Relaxed surfaces of Cu2ZnGeSe4 (I-42m)

Miller indices refer to the conventional cell with roughly a = 5.7 Å, c = 11.3 Å. A slab's termination, or an adsorbate's site, needn't be the most stable one. Unless it was free, the lattice is the bulk crystal's, which may come from another functional.

A (211) slab (10 Cu, 5 Ge, 20 Se and 5 Zn atoms), relaxed in r2SCAN+rVV10 with the first 16 atoms held:
40
Lattice="6.8156 0 0 0.0338 10.3961 0 0 0 27.1406" pbc="T T F"
Se 2.321 8.224 11.308
Ge 0.034 8.914 11.59
Se 1.117 4.42 11.916
Cu 5.702 5.202 12.196
Se 0.068 0.744 12.497
Zn 4.555 1.489 12.801
Se 5.672 7.419 13.06
Cu 3.442 8.173 13.407
Se 4.581 3.771 13.732
Ge 2.294 4.461 14.013
Se 3.411 10.362 14.339
Cu 1.147 0.748 14.619
Se 2.363 6.687 14.921
Zn 0.034 7.432 15.224
Se 1.117 2.965 15.483
Cu 5.702 3.72 15.83
Se 2.927 3.207 7.335
Se 1.445 6.341 8.058
Cu 0.933 4.167 8.299
Se 6.565 2.228 8.73
Cu 6.242 6.368 9.076
Ge 4.358 3.021 9.153
Se 5.866 8.782 9.432
Se 4.544 5.219 10.156
Cu 3.869 9.633 10.241
Zn 2.212 5.992 10.319
Se 3.277 1.475 10.695
Cu 0.948 2.262 10.802
Se 6.846 9.711 16.187
Ge 4.502 0.053 16.435
Se 5.764 5.927 16.784
Cu 3.388 6.698 17.103
Zn 2.76 3.382 17.239
Se 4.793 2.16 17.479
Se 3.274 9.057 17.967
Cu 0.843 8.728 18.132
Zn 5.158 7.721 18.569
Se 2.562 5.17 18.744
Ge 0.116 5.249 19.082
Se 0.13 7.611 20.038

A (112) slab (8 Cu, 4 Ge, 16 Se and 4 Zn atoms), relaxed in r2SCAN+rVV10 with the first 16 atoms held:
32
Lattice="6.8156 0 0 0 7.8504 0 0 0 24.5963" pbc="T T F"
Ge 4.555 0 10.279
Cu 1.147 1.963 10.279
Zn 4.555 3.925 10.279
Cu 1.147 5.888 10.279
Se 2.268 0 11.024
Se 5.733 1.926 11.109
Se 2.226 3.925 11.084
Se 5.733 5.924 11.109
Zn 2.294 0 13.488
Cu 5.702 1.963 13.488
Ge 2.294 3.925 13.488
Cu 5.702 5.888 13.488
Se 0.008 3.925 14.233
Se 6.781 0 14.293
Se 3.472 1.999 14.317
Se 3.472 5.851 14.317
Ge 6.78 3.925 6.543
Cu 3.393 2.022 7.638
Cu 3.393 5.828 7.638
Zn 0.081 0 7.679
Se 4.497 0 7.841
Se 1.119 2.094 7.847
Se 4.651 3.925 7.826
Se 1.119 5.756 7.847
Ge 0.026 0 16.732
Cu 3.453 1.973 16.76
Zn 6.803 3.925 16.772
Cu 3.453 5.878 16.76
Se 4.583 0 17.501
Se 4.515 3.925 17.509
Se 1.171 1.906 17.584
Se 1.171 5.945 17.584

A (102) slab (12 Cu, 6 Ge, 24 Se and 6 Zn atoms), relaxed in r2SCAN+rVV10:
48
Lattice="5.5511 0 0 0 15.7301 0 0 0 24.0751" pbc="T T F"
Se 1.24 9.948 6.731
Se 1.407 2.107 6.766
Se 1.463 6.011 7.075
Se 1.439 13.819 7.092
Zn 0.364 0.223 7.662
Cu 0.469 4.01 7.682
Cu 0.277 11.85 7.659
Ge 0.561 8.049 7.885
Cu 2.387 9.772 8.829
Cu 2.481 1.964 8.852
Se 3.972 11.708 9.044
Se 4.17 3.781 9.131
Zn 2.808 5.774 9.108
Se 4.062 7.978 9.076
Ge 2.721 13.772 9.072
Se 3.998 0.08 9.17
Se 1.347 1.974 10.999
Cu 5.461 7.859 11.007
Se 1.33 9.796 10.997
Zn 5.466 11.826 11.022
Cu 5.477 0.05 11.053
Ge 5.516 3.924 11.114
Se 1.314 5.928 11.102
Se 1.336 13.836 11.054
Se 4.089 7.872 12.973
Ge 2.741 9.876 12.961
Cu 2.702 13.751 13.023
Se 4.112 15.695 13.021
Zn 2.69 1.974 13.053
Se 4.105 4.005 13.078
Cu 2.686 5.941 13.068
Se 4.123 11.827 13.076
Se 1.395 10.02 14.944
Se 1.223 13.72 14.905
Ge 5.496 0.028 15.004
Se 1.196 2.092 15.031
Se 1.287 5.823 14.999
Zn 0.032 8.026 14.967
Cu 5.162 4.028 15.246
Cu 5.256 11.836 15.223
Ge 3.336 5.752 16.191
Cu 3.052 1.951 16.417
Cu 3.244 9.791 16.394
Zn 3.14 13.577 16.413
Se 4.238 7.79 17.001
Se 4.214 15.711 16.983
Se 4.015 3.853 17.344
Se 4.183 11.693 17.31

A (111) slab (12 Cu, 6 Ge, 24 Se and 6 Zn atoms), relaxed in r2SCAN+rVV10 with the first 20 atoms held:
48
Lattice="7.8504 0 0 -3.9252 11.8146 0 0 0 24.8027" pbc="T T F"
Se 3.925 3.232 10.328
Se 0 3.257 10.259
Zn 0 10.511 10.772
Ge 3.925 10.511 10.772
Se 1.926 0.055 11.251
Se 5.924 0.055 11.251
Cu -1.963 7.231 11.698
Cu 1.963 7.231 11.698
Se 3.925 8.512 12.11
Se 0 8.488 12.179
Zn 0 3.951 12.623
Ge 3.925 3.951 12.623
Se 1.999 5.31 13.102
Se 5.851 5.31 13.102
Cu 1.963 0.672 13.549
Cu 5.888 0.672 13.549
Se 0 1.928 14.03
Se 3.925 1.953 13.961
Ge 0 9.206 14.474
Zn 3.925 9.206 14.474
Ge 3.925 0.111 6.712
Se 2.074 1.625 7.419
Se 5.776 1.625 7.419
Zn 0 0.508 7.691
Se 3.925 9.944 8.42
Se 0 10.022 8.387
Ge 0 5.009 8.478
Cu -1.914 8.745 8.567
Cu 1.914 8.745 8.567
Se -1.837 6.576 9.356
Se 1.837 6.576 9.356
Zn 3.925 5.484 9.485
Cu 1.933 1.958 9.765
Cu 5.917 1.958 9.765
Se -1.933 10.569 14.946
Se 1.933 10.569 14.946
Cu -1.983 6.047 15.418
Cu 1.983 6.047 15.418
Se 0 7.302 15.864
Se 3.925 7.28 15.868
Ge 0 2.785 16.324
Zn 3.925 2.735 16.399
Se 1.903 4.108 16.834
Se 5.947 4.108 16.834
Cu 2.056 0.034 16.899
Cu 5.794 0.034 16.899
Se 0 0.844 17.702
Se 3.925 0.883 17.927

A (215) slab (14 Cu, 7 Ge, 28 Se and 7 Zn atoms), relaxed in r2SCAN+rVV10 with the first 21 atoms held:
56
Lattice="10.3962 0 0 -2.9861 9.9581 0 0 0 25.5694" pbc="T T F"
Cu 0.752 8.724 10.801
Se -1.437 9.622 11.052
Zn 2.986 5.514 11.216
Se 0.704 6.424 11.411
Cu 5.22 2.304 11.631
Se 3.003 3.137 11.866
Ge 4.468 9.053 12.045
Se 2.242 9.95 12.194
Cu 6.702 5.843 12.46
Se 4.513 6.742 12.71
Zn 8.936 2.634 12.875
Se 6.655 3.543 13.07
Cu -2.212 9.382 13.289
Se 8.953 0.257 13.524
Ge 0.022 6.172 13.704
Se 8.192 7.07 13.852
Cu 2.256 2.963 14.118
Se 0.067 3.862 14.369
Zn 1.504 9.711 14.533
Se 2.209 0.663 14.728
Cu 3.738 6.502 14.948
Se 0.005 5.179 7.34
Se -2.273 8.433 7.255
Ge -0.387 7.368 7.931
Se 1.974 2.051 8.1
Cu 2.025 4.4 8.111
Ge 6.154 4.912 8.279
Se 1.484 8.798 8.421
Zn 4.143 1.25 8.619
Se 3.818 5.606 8.92
Cu 3.521 7.874 8.943
Se 5.973 2.569 9.323
Cu -0.683 5.414 9.647
Zn 7.423 8.316 9.582
Cu 8.051 1.655 9.725
Se 5.168 9.296 9.744
Se 7.422 5.952 10.201
Ge 1.438 1.986 10.414
Se -0.722 3.053 10.54
Se 1.518 7.328 15.187
Ge 6.045 3.297 15.395
Se 3.77 4.188 15.505
Cu 5.398 9.743 15.819
Se 6.155 0.92 15.928
Zn 7.315 6.79 16.216
Se 5.086 7.591 16.557
Cu -0.651 3.629 16.706
Se 7.435 4.393 16.92
Ge 1.374 0.299 17.004
Cu 0.22 6.78 17.067
Se 9.631 1.268 17.155
Cu 4.562 1.099 17.478
Zn 2.412 3.612 17.455
Se -1.606 8.014 17.786
Se 0.625 4.855 18.271
Se 2.695 1.497 18.626

A (323) slab (16 Cu, 8 Ge, 32 Se and 8 Zn atoms), relaxed in r2SCAN+rVV10 with the first 24 atoms held:
64
Lattice="10.3962 0 0 -4.4903 11.6116 0 0 0 25.3652" pbc="T T F"
Cu -2.256 11.129 10.626
Se -3.003 8.873 10.752
Ge 8.914 0.754 10.981
Se 3.742 10.068 11.184
Cu 5.198 1.99 11.337
Se -0.067 11.36 11.53
Zn 1.482 3.227 11.692
Se 0.744 0.883 11.882
Cu 8.162 4.463 12.048
Se 7.415 2.208 12.174
Ge 4.446 5.7 12.403
Se 3.764 3.403 12.606
Cu 0.73 6.936 12.759
Se -0.045 4.695 12.952
Zn -2.986 8.173 13.115
Se 6.672 5.829 13.304
Cu 3.694 9.41 13.47
Se 2.947 7.154 13.597
Ge -0.022 10.646 13.826
Se -0.704 8.349 14.028
Cu 0.752 0.271 14.181
Se 5.883 9.641 14.374
Zn 7.432 1.508 14.537
Se 2.204 10.776 14.726
Se -2.129 8.3 7.26
Se 5.823 8.959 7.426
Ge 2.978 2.638 7.675
Cu -0.736 10.083 7.684
Se 1.57 10.222 7.695
Zn -4.333 11.209 8.145
Se 2.414 0.3 8.345
Cu 6.484 0.772 8.326
Se 8.833 1.272 8.613
Se 5.163 2.568 8.974
Cu -0.716 3.413 8.999
Se 1.525 3.854 9.324
Zn 5.877 4.768 9.395
Ge -1.573 7.472 9.499
Se 8.227 5.107 9.68
Cu 2.141 6.039 9.744
Cu 5.243 8.879 9.726
Se 4.406 6.518 10.095
Zn 1.463 10.013 10.06
Se 0.647 7.639 10.439
Se 2.981 0.525 14.991
Cu 3.657 2.857 14.972
Ge 0.009 4.127 15.321
Se -0.664 1.754 15.395
Cu 6.713 5.207 15.683
Se 5.895 2.916 15.815
Zn 2.881 6.547 16.059
Se 2.168 4.158 16.283
Cu -0.765 7.7 16.375
Se -1.493 5.432 16.562
Ge 5.861 8.843 16.67
Se 5.201 6.586 16.93
Cu 2.173 10.238 17.123
Zn -1.198 10.92 17.052
Cu 8.81 0.603 17.181
Se 1.398 7.986 17.249
Ge 6.687 1.551 17.743
Se -2.373 8.968 17.705
Se 4.409 10.12 18.066
Se 0.607 11.549 18.47

A (111) slab (12 Cu, 6 Ge, 24 Se and 6 Zn atoms), relaxed in r2SCAN+rVV10 with the first 20 atoms held:
48
Lattice="7.8504 0 0 -3.9252 11.8146 0 0 0 24.7998" pbc="T T F"
Se 1.926 0.055 10.325
Se 5.924 0.055 10.325
Cu -1.963 7.231 10.772
Cu 1.963 7.231 10.772
Se 3.925 8.512 11.185
Se 0 8.488 11.254
Zn 0 3.951 11.698
Ge 3.925 3.951 11.698
Se 1.999 5.31 12.176
Se 5.851 5.31 12.176
Cu 1.963 0.672 12.623
Cu 5.888 0.672 12.623
Se 3.925 1.953 13.036
Se 0 1.928 13.105
Ge 0 9.206 13.549
Zn 3.925 9.206 13.549
Se -1.926 10.565 14.028
Se 1.926 10.565 14.028
Cu -1.963 5.927 14.474
Cu 1.963 5.927 14.474
Se 0 10.198 7.334
Ge 0 5.184 7.471
Se 3.925 9.981 7.517
Cu -1.851 8.874 7.674
Cu 1.851 8.874 7.674
Se -1.836 6.659 8.414
Se 1.836 6.659 8.414
Zn 3.925 5.588 8.557
Se 3.925 3.291 9.345
Se 0 3.454 9.285
Cu 1.885 2.157 9.419
Cu 5.965 2.157 9.419
Zn 0 10.474 9.694
Ge 3.925 10.517 9.801
Se 0 7.226 14.901
Se 3.925 7.211 14.965
Ge 0 2.7 15.418
Zn 3.925 2.614 15.494
Se 1.914 4.018 15.945
Se 5.937 4.018 15.945
Cu -1.928 11.381 16.307
Cu 1.928 11.381 16.307
Se 0 0.772 16.801
Zn 0 8.619 16.886
Se 3.925 0.703 16.985
Ge 3.925 8.101 17.217
Se -2.046 9.458 17.813
Se 2.046 9.458 17.813

A (323) slab (16 Cu, 8 Ge, 32 Se and 8 Zn atoms), relaxed in r2SCAN+rVV10 with the first 24 atoms held:
64
Lattice="10.3962 0 0 -4.4903 11.6116 0 0 0 25.3553" pbc="T T F"
Ge 8.914 0.754 10.626
Se 3.742 10.068 10.828
Cu 5.198 1.99 10.981
Se -0.067 11.36 11.174
Zn 1.482 3.227 11.337
Se 0.744 0.883 11.526
Cu 8.162 4.463 11.692
Se 7.415 2.208 11.819
Ge 4.446 5.7 12.048
Se 3.764 3.403 12.251
Cu 0.73 6.936 12.403
Se -0.045 4.695 12.596
Zn -2.986 8.173 12.759
Se 6.672 5.829 12.948
Cu 3.694 9.41 13.115
Se 2.947 7.154 13.241
Ge -0.022 10.646 13.47
Se -0.704 8.349 13.673
Cu 0.752 0.271 13.826
Se 5.883 9.641 14.019
Zn 7.432 1.508 14.181
Se 2.204 10.776 14.371
Cu 3.716 2.744 14.537
Se 2.969 0.488 14.663
Se 4.464 9.383 7.215
Ge 2.85 2.345 7.338
Se 2.114 10.178 7.399
Zn 5.914 11.197 7.8
Se -2.147 11.567 7.884
Cu 6.639 0.746 8.053
Se 8.894 1.464 8.343
Se 5.11 2.41 8.582
Cu -0.703 3.615 8.792
Ge -1.558 7.624 8.786
Se 1.578 3.821 8.975
Zn 5.893 4.602 9.067
Se 8.169 5.222 9.384
Cu 2.127 6.038 9.417
Cu 5.219 8.833 9.391
Se 4.429 6.429 9.736
Zn 1.503 9.913 9.788
Se 0.604 7.631 10.103
Cu -2.267 11.098 10.225
Se -3.03 8.834 10.396
Ge -0.074 4.092 14.91
Se 9.706 1.745 15.061
Cu 6.678 5.354 15.318
Se 5.963 3.048 15.41
Se 2.197 4.275 15.687
Zn 3.014 6.745 15.702
Cu -0.653 7.672 15.987
Se -1.493 5.453 16.173
Ge 5.961 8.94 16.348
Se 5.24 6.695 16.662
Cu 2.361 10.184 16.688
Se 1.461 8.029 16.934
Cu 0.01 0.834 17.077
Zn -1.506 11.183 17.129
Cu 2.289 2.593 17.247
Ge 4.709 2.206 17.328
Se -2.258 8.905 17.292
Se 4.575 10.479 17.508
Se 0.814 11.601 17.869
Se 1.647 0.941 18.638

A (321) slab (14 Cu, 7 Ge, 28 Se and 7 Zn atoms), relaxed in r2SCAN+rVV10 with the first 24 atoms held:
56
Lattice="6.8156 0 0 2.3281 16.5176 0 0 0 26.1211" pbc="T T F"
Se 3.377 1.853 10.812
Cu 1.147 2.651 11.044
Se 6.918 11.686 11.234
Zn 4.589 12.468 11.426
Se 1.117 4.953 11.645
Cu 5.702 5.768 11.807
Se 4.615 14.861 12.011
Ge 2.328 15.585 12.188
Se 5.672 8.087 12.337
Cu 3.442 8.884 12.569
Se 6.884 1.402 12.759
Zn 4.555 2.184 12.951
Se 3.411 11.187 13.17
Cu 7.996 12.001 13.332
Se 4.581 4.578 13.536
Ge 2.294 5.301 13.713
Se 7.966 14.321 13.862
Cu 5.736 15.118 14.094
Se 2.363 7.636 14.285
Zn 6.849 8.418 14.476
Se 3.377 0.903 14.696
Cu 1.147 1.718 14.857
Se 6.876 10.812 15.061
Ge 4.589 11.535 15.238
Se 3.035 3.105 7.255
Se 1.443 6.342 7.531
Cu 1.042 4.195 8.086
Cu 6.249 6.456 8.545
Se 5.812 8.876 8.54
Se 6.692 2.377 8.909
Ge 4.459 3.183 9.079
Se 3.688 12.167 9.216
Cu 3.856 9.874 9.3
Se 4.547 5.497 9.789
Zn 2.214 6.289 9.818
Cu 8.52 12.922 10.067
Se 8.174 15.249 10.064
Se 2.293 8.634 10.53
Ge 6.82 9.342 10.629
Cu 6.131 16.082 10.74
Se 1.149 4.057 15.421
Zn 2.748 14.994 15.559
Cu 5.606 4.73 15.697
Se 4.804 13.812 15.935
Se 5.78 7.107 16.219
Cu 3.405 7.947 16.427
Se 0.136 0.536 16.676
Ge 4.538 1.029 16.903
Se 3.327 10.401 16.968
Zn 2.882 4.613 17.083
Cu 7.718 10.082 17.115
Se 4.853 3.393 17.507
Zn 5.186 9.111 17.741
Se 2.617 6.647 18.261
Ge 6.997 6.777 18.588
Se 7.001 9.262 19.167

A (113) slab (16 Cu, 8 Ge, 32 Se and 8 Zn atoms), relaxed in r2SCAN+rVV10 with the first 24 atoms held:
64
Lattice="7.8504 0 0 3.9252 16.2124 0 0 0 24.6292" pbc="T T F"
Cu 1.963 0.489 10.442
Cu 5.888 0.489 10.442
Se 5.851 14.352 10.814
Se 9.85 14.352 10.814
Zn 3.925 3.83 11.117
Ge 7.85 3.83 11.117
Se 3.925 1.387 11.445
Se 7.85 1.441 11.394
Cu 1.963 7.17 11.791
Cu 5.888 7.17 11.791
Se 1.926 4.82 12.163
Se 5.924 4.82 12.163
Zn 3.925 10.51 12.466
Ge 7.85 10.51 12.466
Se 7.85 8.121 12.743
Se 3.925 8.068 12.794
Cu 5.888 13.851 13.14
Cu 9.813 13.851 13.14
Se 5.924 11.501 13.512
Se 9.776 11.501 13.512
Ge 3.925 0.979 13.815
Zn 7.85 0.979 13.815
Se 3.925 14.749 14.143
Se 7.85 14.802 14.092
Ge 7.85 15.97 6.612
Se 7.85 13.678 7.242
Se 3.925 13.592 7.424
Zn 3.925 15.926 7.718
Ge 3.925 6.725 7.885
Se 2.062 0.84 8.047
Se 5.788 0.84 8.047
Cu 2.031 3.106 8.315
Cu 5.819 3.106 8.315
Se 7.85 4.203 8.7
Se 3.925 4.358 8.727
Zn 7.85 6.604 9.013
Se 2.09 7.618 9.391
Se 5.761 7.618 9.391
Cu 5.926 9.898 9.62
Cu 9.775 9.898 9.62
Zn 7.85 13.554 9.583
Ge 3.925 13.363 9.718
Se 3.925 10.973 10.05
Se 7.85 11.065 10.104
Cu 1.9 4.62 14.566
Cu 5.951 4.62 14.566
Se 2.003 2.117 14.782
Se 5.847 2.117 14.782
Zn 7.85 7.6 15.228
Ge 3.925 7.682 15.201
Se 3.925 5.339 15.55
Se 7.85 5.257 15.742
Cu 5.919 10.941 15.862
Cu 9.782 10.941 15.862
Se 5.832 8.582 16.28
Se 9.869 8.582 16.28
Cu 1.943 0.643 16.464
Cu 5.907 0.643 16.464
Ge 3.925 14.152 16.53
Zn 7.85 14.16 16.55
Se 3.925 11.82 16.817
Se 7.85 11.802 16.847
Se 5.815 15.03 17.742
Se 9.886 15.03 17.742
